Relaxed structures: P3m1 CuScS2(11-20) on F-43m InP(110)

2 cells of CuScS2(11-20) on 3 of InP(110), with [0001] along [001]; the film is strained by −1.6% and −3.2% in the plane and +2.1% along its normal. The learned potential PET-MAD placed the film on the substrate, for up to three pairs of terminations. DFT then relaxed up to 6 Å on each side of the interface, with the rest of the substrate held and the rest of the film rigid, and the same atoms of each slab alone.

The strained slab of P3m1 CuScS2(11-20) alone (24 Cu, 48 S and 24 Sc atoms), relaxed in r2SCAN+rVV10:
96
Lattice="0 5.886 0 -12.4861 0 0 0 0 34.56" pbc="T T F"
S -7.46 0.891 6.654
S -1.218 0.891 6.654
S -11.431 4.115 6.738
S -5.187 4.114 6.738
Sc -9.457 5.509 7.147
Sc -3.214 5.508 7.147
Cu -6.915 2.889 7.372
Cu -0.67 2.889 7.373
Cu -10.589 3.235 8.649
Cu -4.345 3.235 8.65
Sc -6.353 5.557 8.571
Sc -0.11 5.559 8.57
S -8.377 3.947 8.744
S -2.133 3.947 8.744
S -10.477 1.015 8.827
S -4.235 1.015 8.827
S -7.316 0.947 10.613
S -1.073 0.947 10.612
S -11.506 4.003 10.632
S -5.263 4.003 10.631
Cu -7.381 3.169 10.663
Cu -1.138 3.169 10.663
Sc -9.431 5.508 10.699
Sc -3.188 5.508 10.699
S -10.456 0.968 12.529
S -4.213 0.968 12.529
Cu -10.517 3.192 12.529
Cu -4.274 3.192 12.529
S -8.383 3.987 12.528
S -2.139 3.987 12.528
Sc -6.317 5.526 12.53
Sc -0.074 5.526 12.53
S -7.334 0.968 14.43
S -1.091 0.968 14.43
Cu -7.395 3.192 14.43
Cu -1.152 3.192 14.43
S -11.504 3.987 14.429
S -5.261 3.987 14.429
Sc -9.438 5.526 14.431
Sc -3.195 5.526 14.431
S -10.456 0.968 16.331
S -4.213 0.968 16.331
Cu -10.517 3.192 16.331
Cu -4.274 3.192 16.331
S -8.383 3.987 16.33
S -2.139 3.987 16.33
Sc -6.317 5.526 16.332
Sc -0.074 5.526 16.332
S -7.334 0.968 18.232
S -1.091 0.968 18.232
Cu -7.395 3.192 18.232
Cu -1.152 3.192 18.232
S -11.504 3.987 18.231
S -5.261 3.987 18.231
Sc -9.438 5.526 18.233
Sc -3.195 5.526 18.233
S -10.456 0.968 20.133
S -4.213 0.968 20.133
Cu -10.517 3.192 20.133
Cu -4.274 3.192 20.133
S -8.383 3.987 20.132
S -2.139 3.987 20.132
Sc -6.317 5.526 20.134
Sc -0.074 5.526 20.134
S -7.334 0.968 22.034
S -1.091 0.968 22.034
Cu -7.395 3.192 22.034
Cu -1.152 3.192 22.034
S -11.504 3.987 22.033
S -5.261 3.987 22.033
Sc -9.438 5.526 22.034
Sc -3.195 5.526 22.034
Cu -10.502 3.162 23.903
Cu -4.258 3.162 23.903
S -8.387 4.009 23.924
S -2.144 4.009 23.924
Sc -6.313 5.514 23.869
Sc -0.07 5.514 23.869
S -10.437 0.941 23.955
S -4.194 0.941 23.955
S -7.367 1.017 25.731
S -1.124 1.017 25.731
S -11.498 3.953 25.82
S -5.255 3.953 25.82
Cu -7.47 3.241 25.901
Cu -1.226 3.241 25.901
Sc -9.474 5.563 26.016
Sc -3.231 5.563 26.016
Cu -10.044 2.88 27.186
Cu -3.801 2.88 27.186
Sc -6.336 5.526 27.418
Sc -0.093 5.526 27.418
S -8.305 4.117 27.824
S -2.062 4.117 27.824
S -10.583 0.892 27.924
S -4.34 0.892 27.924
